Relaxed structures from a DFT study of the Σ5 (110)/(7-10)[001] asymmetric tilt grain boundary in fcc Rh

They can include metastable forms and reference structures, such as a clean host or a free molecule. Learned potentials proposed many of the starting structures, and made any amorphous part.

One form of the boundary (Rh198), relaxed in r2SCAN:
198
Lattice="7.6012 0 0 0 13.4372 0.0024 0 4.0971 27.2888" pbc="T T T"
Rh 0.001 4.046 0.001
Rh 3.8 4.041 0.002
Rh 0 6.719 0
Rh 3.801 6.719 0
Rh 0 12.086 0.021
Rh 3.8 12.086 0.021
Rh 1.9 2.694 1.332
Rh 5.701 2.696 1.309
Rh 1.9 5.39 1.319
Rh 5.701 5.382 1.313
Rh 1.9 13.436 1.344
Rh 5.701 13.435 1.3
Rh 1.9 8.06 1.389
Rh 5.701 8.061 1.371
Rh 1.9 10.74 1.362
Rh 5.701 10.738 1.352
Rh 3.802 1.338 2.64
Rh 7.6 1.338 2.64
Rh 0.002 4.038 2.673
Rh 3.799 4.038 2.673
Rh 3.809 6.729 2.704
Rh 7.592 6.729 2.704
Rh 3.803 9.407 2.697
Rh 7.599 9.407 2.697
Rh 0.005 12.083 2.695
Rh 3.795 12.083 2.695
Rh 5.701 13.426 3.94
Rh 1.9 2.671 4.02
Rh 5.701 2.707 4.004
Rh 1.9 5.369 3.993
Rh 5.701 5.367 3.994
Rh 1.9 13.431 4.028
Rh 1.9 8.069 4.096
Rh 5.701 8.059 4.089
Rh 1.9 10.743 4.078
Rh 5.701 10.748 4.055
Rh 3.84 1.404 5.245
Rh 7.562 1.404 5.245
Rh 0.008 4.002 5.388
Rh 3.792 4.002 5.388
Rh 3.806 6.718 5.414
Rh 7.596 6.718 5.414
Rh 0.001 9.399 5.399
Rh 3.8 9.399 5.399
Rh 0.024 12.056 5.361
Rh 3.777 12.056 5.361
Rh 1.9 5.42 6.563
Rh 5.701 5.426 6.569
Rh 5.701 13.41 6.571
Rh 1.9 2.505 6.733
Rh 5.701 2.632 6.739
Rh 5.701 10.786 6.788
Rh 1.9 7.997 6.858
Rh 5.701 8.023 6.925
Rh 1.9 11.392 7.228
Rh 0.524 13.621 7.321
Rh 3.276 13.621 7.321
Rh 0.089 9.61 7.887
Rh 3.711 9.61 7.887
Rh 0.007 6.287 8.168
Rh 3.794 6.287 8.168
Rh 0.006 2.387 8.731
Rh 3.795 2.387 8.731
Rh 1.9 4.233 8.682
Rh 5.701 4.243 8.702
Rh 5.701 13.895 9.051
Rh 0.006 11.936 9.254
Rh 3.794 11.936 9.254
Rh 1.9 13.934 9.327
Rh 5.701 10.067 9.54
Rh 1.9 10.081 9.626
Rh 0.008 8.198 9.947
Rh 3.793 8.198 9.947
Rh 1.9 6.397 10.118
Rh 5.701 6.416 10.111
Rh 3.804 4.498 10.446
Rh 7.598 4.498 10.446
Rh 1.9 2.607 10.749
Rh 5.701 2.573 10.693
Rh 3.858 14.148 10.939
Rh 7.544 14.148 10.939
Rh 5.701 12.234 11.137
Rh 1.9 12.22 11.231
Rh 3.816 10.371 11.487
Rh 7.586 10.371 11.487
Rh 1.9 8.494 11.775
Rh 5.701 8.498 11.758
Rh 0.001 6.605 12.067
Rh 3.8 6.605 12.067
Rh 5.701 4.746 12.288
Rh 1.9 4.755 12.292
Rh 3.806 2.855 12.58
Rh 7.595 2.855 12.58
Rh 1.9 14.384 12.846
Rh 5.701 14.387 12.871
Rh 3.803 12.538 13.061
Rh 7.599 12.538 13.061
Rh 1.9 10.651 13.372
Rh 5.701 10.661 13.356
Rh 0 8.77 13.644
Rh 3.801 8.77 13.644
Rh 1.9 6.878 13.932
Rh 5.701 6.889 13.916
Rh 0.002 5.001 14.227
Rh 3.798 5.001 14.227
Rh 1.9 3.152 14.417
Rh 5.701 3.155 14.442
Rh 0.006 14.684 14.708
Rh 3.795 14.684 14.708
Rh 1.9 12.794 15
Rh 5.701 12.784 14.996
Rh -0.001 10.934 15.221
Rh 3.801 10.934 15.221
Rh 1.9 9.041 15.53
Rh 5.701 9.045 15.513
Rh 0.015 7.168 15.801
Rh 3.786 7.168 15.801
Rh 5.701 5.319 16.057
Rh 1.9 5.305 16.151
Rh 0.058 3.391 16.349
Rh 3.743 3.391 16.349
Rh 5.701 14.933 16.539
Rh 1.9 14.966 16.595
Rh 0.003 13.041 16.842
Rh 3.798 13.041 16.842
Rh 1.9 11.124 17.177
Rh 5.701 11.143 17.17
Rh 3.808 9.341 17.342
Rh 7.594 9.341 17.342
Rh 1.9 7.473 17.748
Rh 5.701 7.458 17.662
Rh 5.701 3.605 17.961
Rh 3.807 5.603 18.034
Rh 7.595 5.603 18.034
Rh 1.9 3.644 18.237
Rh 1.9 13.296 18.586
Rh 5.701 13.307 18.606
Rh 3.807 15.152 18.557
Rh 7.595 15.152 18.557
Rh 3.808 11.252 19.121
Rh 7.594 11.252 19.121
Rh 3.89 7.929 19.401
Rh 7.512 7.929 19.401
Rh 4.325 3.919 19.968
Rh 7.077 3.919 19.968
Rh 5.701 6.147 20.06
Rh 1.9 9.516 20.363
Rh 5.701 9.542 20.43
Rh 1.9 6.753 20.5
Rh 1.9 14.908 20.549
Rh 5.701 15.034 20.555
Rh 1.9 4.129 20.717
Rh 1.9 12.113 20.719
Rh 5.701 12.12 20.725
Rh 3.825 5.483 21.927
Rh 7.577 5.483 21.927
Rh 3.801 8.141 21.89
Rh 7.6 8.141 21.89
Rh 0.005 10.821 21.874
Rh 3.795 10.821 21.874
Rh 3.809 13.538 21.9
Rh 7.593 13.538 21.9
Rh 0.039 16.136 22.043
Rh 3.761 16.136 22.043
Rh 1.9 6.792 23.233
Rh 5.701 6.796 23.21
Rh 1.9 9.481 23.199
Rh 5.701 9.47 23.192
Rh 1.9 4.113 23.348
Rh 5.701 4.108 23.26
Rh 1.9 12.172 23.294
Rh 5.701 12.17 23.295
Rh 1.9 14.832 23.284
Rh 5.701 14.868 23.268
Rh 3.806 5.457 24.593
Rh 7.596 5.457 24.593
Rh 0.003 8.132 24.591
Rh 3.798 8.132 24.591
Rh 0.009 10.81 24.584
Rh 3.792 10.81 24.584
Rh 3.802 13.501 24.615
Rh 7.6 13.501 24.615
Rh 0.001 16.201 24.648
Rh 3.799 16.201 24.648
Rh 5.701 4.103 25.944
Rh 1.9 6.802 25.936
Rh 5.701 6.799 25.926
Rh 1.9 9.478 25.917
Rh 5.701 9.479 25.899
Rh 1.9 4.104 25.988
Rh 5.701 12.15 25.969
Rh 1.9 12.157 25.975
Rh 1.9 14.843 25.979
Rh 5.701 14.845 25.956
Rh 0 5.454 27.267
Rh 3.801 5.454 27.267
Rh -0.001 13.494 27.287
Rh 3.801 13.499 27.286

One form of the boundary (Rh200), relaxed in r2SCAN:
200
Lattice="7.6012 0 0.0003 0 13.4372 0.001 0.0119 3.8015 27.4976" pbc="T T T"
Rh 0 1.346 -0.001
Rh 3.801 1.346 0.004
Rh 0.001 4.029 0.04
Rh 0 6.719 0
Rh 3.801 6.719 0
Rh 0.001 12.094 0.001
Rh 3.798 4.037 0.055
Rh 1.892 8.063 1.317
Rh 5.71 8.064 1.311
Rh 1.899 10.749 1.322
Rh 5.704 10.745 1.314
Rh 5.702 13.434 1.305
Rh 1.904 2.691 1.372
Rh 5.699 2.693 1.355
Rh 1.898 5.387 1.361
Rh 5.703 5.385 1.356
Rh 1.898 13.432 1.364
Rh 3.8 9.405 2.593
Rh 0.003 1.331 2.669
Rh 3.796 1.333 2.672
Rh 3.804 4.045 2.723
Rh 7.599 4.053 2.716
Rh 3.804 6.716 2.691
Rh 7.599 6.741 2.709
Rh 7.6 9.404 2.666
Rh 0.004 12.059 2.712
Rh 3.797 12.09 2.689
Rh 1.931 8.026 3.943
Rh 5.669 8.034 3.943
Rh 5.711 13.405 3.945
Rh 5.697 2.718 4.045
Rh 5.672 10.741 3.981
Rh 1.935 10.759 3.973
Rh 1.905 2.69 4.052
Rh 1.903 5.394 4.07
Rh 5.7 5.399 4.071
Rh 1.866 13.399 4.104
Rh 3.822 1.409 5.274
Rh 7.587 1.451 5.273
Rh 3.793 9.368 5.276
Rh 0.022 4.06 5.434
Rh 3.798 12.015 5.432
Rh 3.778 4.033 5.457
Rh 3.802 6.754 5.502
Rh 0.005 6.9 5.484
Rh 0.011 11.788 5.459
Rh 1.291 9.298 5.995
Rh 6.28 9.262 6.022
Rh 5.722 13.556 6.493
Rh 1.886 5.475 6.638
Rh 5.724 5.47 6.637
Rh 5.708 2.664 6.748
Rh 1.908 2.438 6.774
Rh 0.511 13.555 7.323
Rh 1.914 11.426 7.419
Rh 3.345 13.59 7.386
Rh 5.732 11.345 7.515
Rh 3.814 9.643 7.825
Rh 5.7 7.749 8.041
Rh 1.918 7.761 8.018
Rh 0.017 9.68 8.077
Rh 3.808 5.91 8.347
Rh 0.005 5.919 8.362
Rh 1.9 4.069 8.736
Rh 7.601 2.233 8.781
Rh 3.818 2.26 8.796
Rh 5.715 4.087 8.787
Rh 5.702 13.754 9.13
Rh 3.804 11.839 9.37
Rh 0.013 11.873 9.417
Rh 1.9 13.77 9.378
Rh 1.968 9.943 9.7
Rh 5.658 9.941 9.73
Rh 0.012 8.031 10.012
Rh 3.806 8.044 9.951
Rh 1.913 6.204 10.262
Rh 5.702 6.216 10.279
Rh 0.01 4.332 10.546
Rh 3.805 4.335 10.546
Rh 5.706 2.42 10.78
Rh 1.905 2.451 10.822
Rh 3.848 13.994 11.033
Rh 7.555 14.01 11.036
Rh 1.907 12.094 11.338
Rh 5.706 12.114 11.291
Rh 0.008 10.213 11.578
Rh 3.808 10.214 11.605
Rh 1.907 8.349 11.858
Rh 5.709 8.343 11.867
Rh 0.01 6.463 12.163
Rh 3.803 6.472 12.163
Rh 1.907 4.591 12.408
Rh 5.708 4.583 12.409
Rh 3.809 2.708 12.67
Rh 7.603 2.713 12.674
Rh 1.907 14.255 12.937
Rh 5.705 14.265 12.967
Rh 3.812 12.385 13.184
Rh 7.603 12.389 13.176
Rh 1.904 10.506 13.471
Rh 5.71 10.505 13.465
Rh 0.007 8.62 13.749
Rh 3.807 8.62 13.749
Rh 1.904 6.736 14.032
Rh 5.71 6.735 14.026
Rh 0.011 4.852 14.322
Rh 3.802 4.856 14.313
Rh 1.909 2.976 14.531
Rh 5.707 2.986 14.56
Rh 0.011 14.528 14.823
Rh 3.805 14.532 14.828
Rh 5.708 12.649 15.089
Rh 1.906 12.658 15.089
Rh 3.811 10.769 15.334
Rh 7.604 10.778 15.334
Rh 1.905 8.898 15.63
Rh 5.707 8.892 15.639
Rh 3.807 7.027 15.893
Rh 7.607 7.028 15.92
Rh 1.908 5.127 16.206
Rh 5.707 5.147 16.159
Rh 0.059 3.231 16.461
Rh 3.766 3.247 16.464
Rh 1.909 14.821 16.717
Rh 5.71 14.789 16.675
Rh 3.809 12.905 16.952
Rh 7.604 12.909 16.951
Rh 1.912 11.025 17.218
Rh 5.702 11.036 17.235
Rh 3.809 9.196 17.546
Rh 7.602 9.21 17.485
Rh 1.957 7.3 17.768
Rh 5.647 7.297 17.798
Rh 5.715 3.471 18.119
Rh 3.81 5.402 18.127
Rh 7.601 5.368 18.08
Rh 1.912 3.486 18.367
Rh 1.899 13.154 18.711
Rh 0.014 15.008 18.717
Rh 3.796 14.981 18.701
Rh 5.714 13.172 18.762
Rh 0.008 11.322 19.135
Rh 3.807 11.331 19.15
Rh 7.597 7.56 19.42
Rh 1.914 9.492 19.457
Rh 5.696 9.48 19.48
Rh 3.8 7.597 19.672
Rh 1.882 5.896 19.982
Rh 4.27 3.651 20.112
Rh 5.7 5.815 20.078
Rh 7.104 3.686 20.175
Rh 1.907 14.577 20.749
Rh 5.706 14.803 20.723
Rh 1.891 11.771 20.86
Rh 5.729 11.765 20.859
Rh 1.893 3.685 21.005
Rh 6.323 7.943 21.503
Rh 1.334 7.979 21.476
Rh 7.603 5.453 22.038
Rh 7.609 10.341 22.014
Rh 3.812 10.487 21.995
Rh 3.837 13.208 22.04
Rh 3.817 5.225 22.066
Rh 7.592 13.181 22.063
Rh 3.821 7.873 22.221
Rh 0.027 15.79 22.224
Rh 3.793 15.832 22.223
Rh 5.748 3.841 23.394
Rh 1.914 11.841 23.427
Rh 5.711 11.847 23.428
Rh 5.709 14.551 23.445
Rh 1.943 6.5 23.516
Rh 5.68 6.482 23.525
Rh 1.918 14.523 23.452
Rh 1.904 3.836 23.552
Rh 1.945 9.207 23.555
Rh 5.683 9.214 23.554
Rh 3.817 5.151 24.808
Rh 7.611 5.181 24.785
Rh 0.014 7.837 24.831
Rh 0.015 10.5 24.788
Rh 3.81 10.525 24.806
Rh 0.016 13.187 24.782
Rh 3.81 13.196 24.775
Rh 0.011 15.91 24.828
Rh 3.819 15.908 24.825
Rh 3.814 7.836 24.904
Rh 5.716 3.809 26.133
Rh 1.911 11.856 26.141
Rh 5.716 11.854 26.137
Rh 1.915 14.547 26.142
Rh 5.711 14.55 26.126
Rh 1.913 3.806 26.192
Rh 1.911 6.496 26.183
Rh 5.716 6.492 26.175
Rh 1.904 9.176 26.186
Rh 5.722 9.178 26.18
Rh 3.816 13.204 27.442
Rh 0.012 13.212 27.457
Rh 3.813 15.895 27.493

One form of the boundary (Rh105), relaxed in r2SCAN:
105
Lattice="3.8006 0 0 0 13.4372 0.0004 -1.9003 -3.5129 28.9655" pbc="T T T"
Rh 1.9 0 0
Rh 1.9 8.059 0.017
Rh 1.9 10.745 0.016
Rh 0 1.343 1.318
Rh 0 4.034 1.349
Rh 0 6.721 1.346
Rh 0 9.403 1.343
Rh 0 12.087 1.362
Rh 1.9 -0.005 2.675
Rh 1.9 2.693 2.664
Rh 1.9 5.384 2.663
Rh 1.9 8.065 2.705
Rh 1.9 10.746 2.697
Rh 0 1.325 3.971
Rh 0 4.034 4.028
Rh 0 6.733 4.044
Rh 0 9.416 4.031
Rh 0 12.086 4.051
Rh 1.9 2.686 5.348
Rh 1.9 5.366 5.332
Rh 1.9 -0.038 5.388
Rh 1.9 8.07 5.408
Rh 1.9 10.748 5.429
Rh 0 1.432 6.526
Rh 0 6.756 6.749
Rh 0 9.377 6.686
Rh 0 12.027 6.728
Rh 0 3.994 6.773
Rh 1.9 5.491 7.867
Rh 1.9 2.4 8.095
Rh 1.9 8.11 8.286
Rh 0 0.278 8.634
Rh 1.9 11.832 8.662
Rh 0 9.921 9.059
Rh 0 6.296 9.457
Rh 1.9 4.268 9.937
Rh 0 2.47 10.043
Rh 1.9 0.541 10.355
Rh 0 12.042 10.604
Rh 1.9 10.184 10.815
Rh 0 8.318 11.097
Rh 1.9 6.485 11.337
Rh 0 4.568 11.695
Rh 1.9 2.645 11.985
Rh 0 0.791 12.202
Rh 1.9 -1.096 12.482
Rh 0 10.457 12.728
Rh 1.9 8.591 12.966
Rh 0 6.706 13.272
Rh 1.9 4.84 13.516
Rh 0 2.94 13.835
Rh 1.9 1.05 14.13
Rh 0 -0.814 14.346
Rh 1.9 10.739 14.619
Rh 0 8.875 14.836
Rh 1.9 6.986 15.13
Rh 0 5.085 15.45
Rh 1.9 3.219 15.693
Rh 0 1.334 16
Rh 1.9 -0.532 16.237
Rh 0 11.021 16.484
Rh 1.9 9.134 16.763
Rh 0 7.28 16.98
Rh 1.9 5.357 17.271
Rh 0 3.44 17.628
Rh 1.9 1.607 17.869
Rh 0 -0.259 18.151
Rh 1.9 -2.117 18.362
Rh 0 9.384 18.611
Rh 1.9 7.455 18.923
Rh 0 5.657 19.029
Rh 1.9 3.629 19.509
Rh 1.9 0.004 19.906
Rh 0 -1.907 20.304
Rh 1.9 9.647 20.332
Rh 0 1.815 20.68
Rh 0 7.525 20.871
Rh 0 4.434 21.099
Rh 1.9 -2.102 22.238
Rh 1.9 3.169 22.216
Rh 1.9 5.931 22.193
Rh 1.9 0.548 22.279
Rh 1.9 8.493 22.439
Rh 0 -0.823 23.537
Rh 0 1.855 23.558
Rh 0 4.559 23.633
Rh 0 7.239 23.617
Rh 0 9.963 23.577
Rh 1.9 -2.161 24.915
Rh 1.9 0.509 24.934
Rh 1.9 3.192 24.922
Rh 1.9 5.891 24.937
Rh 1.9 8.6 24.995
Rh 0 -0.821 26.268
Rh 0 1.861 26.26
Rh 0 4.541 26.302
Rh 0 7.232 26.302
Rh 0 9.93 26.291
Rh 1.9 -2.162 27.604
Rh 1.9 0.522 27.623
Rh 1.9 3.204 27.619
Rh 1.9 5.891 27.616
Rh 1.9 8.582 27.648
Rh 0 -0.82 28.949
Rh 0 1.866 28.948

One form of the boundary (Rh198), relaxed in r2SCAN:
198
Lattice="7.6012 0 -0.001 0 13.4372 0.004 1.9159 -5.0764 27.227" pbc="T T T"
Rh 0 0 0
Rh 3.801 0 0
Rh 3.797 2.692 0.034
Rh 7.601 2.702 0.017
Rh 3.8 5.384 0.02
Rh 7.601 5.378 0.017
Rh 5.702 1.343 1.322
Rh 1.897 6.727 1.349
Rh 5.705 6.727 1.345
Rh 1.896 9.404 1.311
Rh 5.706 9.403 1.302
Rh 1.897 12.09 1.339
Rh 5.706 12.087 1.314
Rh 1.897 1.34 1.361
Rh 1.904 4.044 1.378
Rh 5.699 4.043 1.361
Rh 3.801 10.743 2.605
Rh 3.796 -0.002 2.689
Rh 7.605 -0.033 2.71
Rh 3.795 2.678 2.683
Rh 7.605 2.679 2.668
Rh 3.803 5.393 2.709
Rh 7.598 5.4 2.715
Rh 3.805 8.06 2.684
Rh 7.599 8.083 2.703
Rh 7.6 10.743 2.68
Rh 1.931 9.369 3.942
Rh 5.67 9.376 3.941
Rh 5.712 1.315 3.954
Rh 5.694 4.066 4.047
Rh 1.935 12.103 3.985
Rh 5.67 12.086 3.983
Rh 1.866 1.31 4.102
Rh 1.906 4.038 4.054
Rh 1.903 6.739 4.061
Rh 5.7 6.744 4.062
Rh 3.821 2.755 5.284
Rh 7.587 2.799 5.275
Rh 3.795 10.711 5.276
Rh 3.8 -0.076 5.433
Rh 3.779 5.381 5.449
Rh 7.622 5.407 5.431
Rh 7.61 -0.303 5.457
Rh 3.801 8.1 5.506
Rh 7.608 8.248 5.486
Rh 1.295 10.637 6.001
Rh 6.282 10.602 6.022
Rh 5.726 1.462 6.494
Rh 1.886 6.818 6.634
Rh 5.723 6.814 6.632
Rh 5.707 4.01 6.748
Rh 1.907 3.787 6.774
Rh 0.519 1.462 7.321
Rh 1.912 -0.668 7.428
Rh 3.35 1.492 7.393
Rh 5.732 -0.75 7.519
Rh 3.813 10.987 7.823
Rh 1.919 9.104 8.021
Rh 5.699 9.093 8.043
Rh 7.617 11.024 8.079
Rh 3.808 7.253 8.345
Rh 7.606 7.263 8.359
Rh 1.9 5.413 8.735
Rh 3.82 3.608 8.794
Rh 7.599 3.576 8.779
Rh 5.715 5.433 8.785
Rh 5.698 1.661 9.132
Rh 3.806 -0.261 9.371
Rh 7.612 -0.218 9.412
Rh 1.901 1.673 9.382
Rh 1.967 11.287 9.706
Rh 5.657 11.282 9.737
Rh 3.806 9.386 9.949
Rh 7.61 9.375 10.012
Rh 1.909 7.551 10.257
Rh 5.705 7.56 10.275
Rh 3.803 5.678 10.544
Rh 7.612 5.674 10.547
Rh 1.9 3.797 10.816
Rh 5.708 3.762 10.775
Rh 3.849 1.898 11.032
Rh 7.553 1.909 11.035
Rh 1.906 -0.002 11.342
Rh 5.705 0.017 11.299
Rh 3.806 -1.883 11.61
Rh 7.608 -1.882 11.573
Rh 1.908 9.692 11.863
Rh 5.708 9.683 11.881
Rh 3.802 7.821 12.154
Rh 7.613 7.811 12.161
Rh 1.906 5.933 12.404
Rh 5.707 5.925 12.402
Rh 3.807 4.051 12.673
Rh 7.604 4.059 12.679
Rh 1.904 2.162 12.916
Rh 5.707 2.165 12.954
Rh 3.808 0.294 13.196
Rh 7.604 0.285 13.193
Rh 1.903 -1.597 13.474
Rh 5.709 -1.587 13.468
Rh 3.804 9.956 13.761
Rh 7.611 9.966 13.755
Rh 1.909 8.084 14.036
Rh 5.705 8.075 14.033
Rh 3.807 6.204 14.275
Rh 7.609 6.207 14.313
Rh 1.909 4.31 14.549
Rh 5.707 4.318 14.556
Rh 3.806 2.444 14.827
Rh 7.608 2.436 14.825
Rh 5.712 0.548 15.075
Rh 1.9 0.558 15.068
Rh 3.806 -1.314 15.347
Rh 7.606 -1.323 15.366
Rh 5.707 10.252 15.619
Rh 1.905 10.251 15.656
Rh 3.808 8.352 15.93
Rh 7.608 8.371 15.886
Rh 1.96 6.46 16.194
Rh 5.665 6.471 16.197
Rh 7.613 4.572 16.412
Rh 3.806 4.607 16.453
Rh 1.901 2.695 16.681
Rh 5.71 2.691 16.684
Rh 3.809 0.809 16.954
Rh 7.604 0.818 16.972
Rh 1.903 -1.006 17.217
Rh 5.707 -1.017 17.279
Rh 3.857 -2.913 17.491
Rh 7.546 -2.918 17.523
Rh 7.613 6.695 17.847
Rh 1.902 8.587 17.817
Rh 5.708 8.63 17.858
Rh 3.815 6.708 18.097
Rh 3.798 2.936 18.444
Rh 5.694 4.761 18.435
Rh 7.613 2.956 18.494
Rh 1.914 4.793 18.45
Rh 1.907 1.106 18.87
Rh 5.706 1.116 18.884
Rh 1.897 -2.655 19.15
Rh 3.815 -0.724 19.186
Rh 7.594 -0.735 19.207
Rh 5.7 -2.618 19.406
Rh 3.781 9.119 19.71
Rh 6.164 6.877 19.836
Rh 7.601 9.037 19.801
Rh 8.995 6.907 19.908
Rh 3.806 4.359 20.48
Rh 7.607 4.582 20.454
Rh 3.79 1.555 20.597
Rh 7.628 1.551 20.595
Rh 3.788 6.907 20.735
Rh 8.219 -2.268 21.228
Rh 3.231 -2.233 21.207
Rh 1.905 0.121 21.743
Rh 5.712 0.269 21.723
Rh 1.892 2.962 21.798
Rh 5.734 2.988 21.78
Rh 5.713 8.445 21.796
Rh 1.903 8.672 21.771
Rh 5.693 5.614 21.945
Rh 5.718 -2.342 21.953
Rh 1.927 5.57 21.953
Rh 7.647 7.059 23.127
Rh 3.843 -3.717 23.246
Rh 7.579 -3.734 23.244
Rh 3.814 1.625 23.166
Rh 7.611 1.63 23.168
Rh 3.819 4.303 23.182
Rh 7.607 4.331 23.175
Rh 3.843 -1.007 23.287
Rh 7.582 -1 23.287
Rh 3.801 7.054 23.275
Rh 1.914 -2.374 24.549
Rh 1.915 0.286 24.526
Rh 5.709 0.309 24.545
Rh 1.915 2.969 24.514
Rh 5.71 2.976 24.52
Rh 5.719 5.691 24.546
Rh 1.909 8.402 24.518
Rh 5.717 8.371 24.54
Rh 5.712 -2.374 24.624
Rh 1.909 5.69 24.561
Rh 3.808 -3.718 25.915
Rh 7.617 -3.721 25.89
Rh 3.807 -1.034 25.927
Rh 7.617 -1.035 25.918
Rh 3.809 1.642 25.884
Rh 7.616 1.642 25.88
Rh 3.814 4.326 25.868
Rh 7.609 4.325 25.851
Rh 3.812 7.026 25.907
Rh 7.617 7.029 25.868
Rh 5.714 2.985 27.209
Rh 9.514 2.991 27.21
Rh 5.716 5.677 27.195
Rh 9.514 5.667 27.211

One form of the boundary (Rh103), relaxed in r2SCAN:
103
Lattice="3.8006 0 0 0 13.4372 -0.0007 1.9003 -0.71 28.3428" pbc="T T T"
Rh 0 0 0
Rh 3.801 2.694 0.036
Rh 3.801 8.055 0.016
Rh 1.9 1.351 1.336
Rh 1.9 6.713 1.345
Rh 1.9 9.405 1.285
Rh 1.9 12.095 1.336
Rh 1.9 4.034 1.385
Rh 3.801 10.728 2.634
Rh 3.801 0.014 2.671
Rh 3.801 2.708 2.741
Rh 3.801 5.373 2.674
Rh 3.801 8.044 2.691
Rh 1.9 1.361 3.999
Rh 1.9 9.398 3.968
Rh 1.9 12.074 3.984
Rh 1.9 4.05 4.116
Rh 1.9 6.732 4.052
Rh 3.801 -0.054 5.342
Rh 3.801 5.419 5.318
Rh 3.801 10.726 5.326
Rh 3.801 8.077 5.416
Rh 3.801 2.793 5.605
Rh 1.9 1.276 6.517
Rh 1.9 9.383 6.627
Rh 1.9 11.955 6.593
Rh 1.9 6.83 6.899
Rh 1.9 3.504 7.744
Rh 3.801 5.323 7.747
Rh 3.801 1.632 8.196
Rh 3.801 11.33 8.446
Rh 1.9 -0.185 8.619
Rh 3.801 7.576 9.039
Rh 1.9 9.471 9.013
Rh 1.9 5.684 9.434
Rh 3.801 3.779 9.765
Rh 1.9 1.964 10.056
Rh 3.801 0.046 10.341
Rh 1.9 11.565 10.555
Rh 3.801 9.712 10.769
Rh 1.9 7.831 11.029
Rh 3.801 5.966 11.308
Rh 1.9 4.099 11.627
Rh 3.801 2.202 11.93
Rh 1.9 0.315 12.166
Rh 3.801 11.86 12.433
Rh 1.9 9.963 12.69
Rh 3.801 8.099 12.93
Rh 1.9 6.233 13.233
Rh 3.801 4.369 13.492
Rh 1.9 2.485 13.778
Rh 3.801 0.589 14.065
Rh 1.9 12.137 14.278
Rh 3.801 10.241 14.565
Rh 1.9 8.357 14.851
Rh 3.801 6.492 15.11
Rh 1.9 4.627 15.413
Rh 3.801 2.763 15.653
Rh 1.9 0.866 15.91
Rh 3.801 12.41 16.177
Rh 1.9 10.524 16.413
Rh 3.801 8.627 16.716
Rh 1.9 6.76 17.034
Rh 3.801 4.895 17.313
Rh 1.9 3.014 17.574
Rh 3.801 1.161 17.787
Rh 1.9 12.68 18.002
Rh 3.801 10.761 18.287
Rh 1.9 8.946 18.578
Rh 3.801 7.042 18.909
Rh 3.801 3.254 19.33
Rh 1.9 5.15 19.303
Rh 3.801 12.911 19.723
Rh 1.9 1.396 19.896
Rh 1.9 11.094 20.147
Rh 1.9 7.402 20.596
Rh 3.801 9.222 20.599
Rh 3.801 5.896 21.444
Rh 3.801 0.771 21.749
Rh 3.801 3.343 21.716
Rh 3.801 11.45 21.826
Rh 1.9 9.932 22.738
Rh 1.9 4.649 22.927
Rh 1.9 2 23.017
Rh 1.9 7.306 23.025
Rh 1.9 12.779 23
Rh 3.801 8.675 24.226
Rh 3.801 5.994 24.291
Rh 3.801 11.365 24.344
Rh 3.801 0.651 24.359
Rh 3.801 3.328 24.375
Rh 1.9 10.018 25.602
Rh 1.9 1.997 25.709
Rh 1.9 4.682 25.652
Rh 1.9 7.352 25.669
Rh 1.9 12.712 25.671
Rh 3.801 0.631 27.007
Rh 3.801 6.013 26.998
Rh 3.801 8.691 26.957
Rh 3.801 11.375 27.007
Rh 3.801 3.321 27.057
Rh 1.9 4.671 28.327
Rh 1.9 10.032 28.307

One form of the boundary (Rh98), relaxed in r2SCAN:
98
Lattice="3.8006 0 0 0 13.4372 0.0058 0 6.3246 27.0818" pbc="T T T"
Rh 0 12.09 0.015
Rh 0 9.401 0.062
Rh 1.9 2.695 1.301
Rh 1.9 5.391 1.271
Rh 1.9 13.433 1.333
Rh 1.9 8.069 1.394
Rh 1.9 10.732 1.375
Rh 0 4.038 2.57
Rh 0 1.335 2.674
Rh 0 6.754 2.702
Rh 0 12.075 2.694
Rh 0 9.384 2.767
Rh 1.9 5.439 3.917
Rh 1.9 2.68 4.012
Rh 1.9 13.43 4.043
Rh 1.9 10.724 4.083
Rh 1.9 8.017 4.204
Rh 0 4.272 5.044
Rh 0 1.295 5.302
Rh 0 12.024 5.308
Rh 0 9.425 5.43
Rh 0 6.855 6.022
Rh 1.9 5.036 6.616
Rh 0 3.098 7.12
Rh 1.9 10.929 7.072
Rh 1.9 14.719 7.161
Rh 0 12.881 7.523
Rh 0 9.103 7.861
Rh 1.9 7.229 8.03
Rh 0 5.373 8.419
Rh 1.9 3.419 8.829
Rh 0 14.952 9.109
Rh 1.9 13.088 9.277
Rh 0 11.2 9.454
Rh 1.9 9.357 9.659
Rh 0 7.492 9.975
Rh 1.9 5.615 10.304
Rh 0 3.737 10.615
Rh 1.9 15.239 10.934
Rh 0 13.332 11.175
Rh 1.9 11.475 11.37
Rh 0 9.615 11.612
Rh 1.9 7.763 11.879
Rh 0 5.886 12.179
Rh 1.9 3.988 12.469
Rh 0 15.523 12.753
Rh 1.9 13.616 13.047
Rh 0 11.739 13.282
Rh 1.9 9.887 13.54
Rh 0 8.034 13.797
Rh 1.9 6.157 14.032
Rh 0 4.251 14.326
Rh 1.9 15.786 14.61
Rh 0 13.888 14.9
Rh 1.9 12.011 15.2
Rh 0 10.159 15.467
Rh 1.9 8.298 15.709
Rh 0 6.442 15.904
Rh 1.9 4.535 16.145
Rh 0 16.037 16.464
Rh 1.9 14.159 16.775
Rh 0 12.281 17.104
Rh 1.9 10.416 17.42
Rh 0 8.574 17.625
Rh 1.9 6.686 17.802
Rh 0 4.822 17.97
Rh 1.9 16.354 18.25
Rh 0 14.4 18.66
Rh 1.9 12.544 19.049
Rh 0 10.671 19.218
Rh 0 6.893 19.557
Rh 1.9 5.054 19.918
Rh 1.9 8.844 20.007
Rh 0 16.676 19.96
Rh 1.9 14.737 20.463
Rh 0 12.919 21.057
Rh 0 10.348 21.649
Rh 0 7.75 21.771
Rh 0 18.479 21.777
Rh 0 15.502 22.035
Rh 1.9 11.756 22.875
Rh 1.9 6.343 23.036
Rh 1.9 9.05 22.996
Rh 1.9 17.094 23.067
Rh 1.9 14.334 23.162
Rh 0 10.39 24.312
Rh 0 7.698 24.385
Rh 0 13.02 24.377
Rh 0 18.439 24.405
Rh 0 15.735 24.509
Rh 1.9 6.34 25.746
Rh 1.9 9.042 25.704
Rh 1.9 11.705 25.685
Rh 1.9 14.383 25.808
Rh 1.9 17.078 25.778
Rh 0 10.373 27.017
Rh 0 7.683 27.064
Rh 0 13.043 27.082
